Relaxed structures from a DFT study of gaseous OsI4; name: osmium tetraiodide

They can include metastable forms and fragments. An ion may have rearranged or come apart. Learned potentials proposed many of the starting structures.

The neutral form of OsI4 (4 I and 1 Os atoms, singlet), relaxed in ωB97X-D3(BJ):
5
pbc="F F F"
Os 0 0 0
I -0.538 1.887 -1.524
I -1.161 0.331 2.171
I 2.454 -0.085 0.377
I -0.756 -2.133 -1.025

The cation of OsI4 (4 I and 1 Os atoms, charge +1, doublet), relaxed in ωB97X-D3(BJ):
5
pbc="F F F"
Os 0.001 0 0
I -0.528 1.845 -1.519
I -1.139 0.346 2.138
I 2.418 -0.088 0.378
I -0.751 -2.104 -0.998

The anion of OsI4 (4 I and 1 Os atoms, charge -1, quartet), relaxed in ωB97X-D3(BJ):
5
pbc="F F F"
Os 0 0 -0.002
I -2.347 -0.432 -1.02
I -0.562 -1.474 2.059
I 0.379 2.004 -1.607
I 2.53 -0.098 0.571
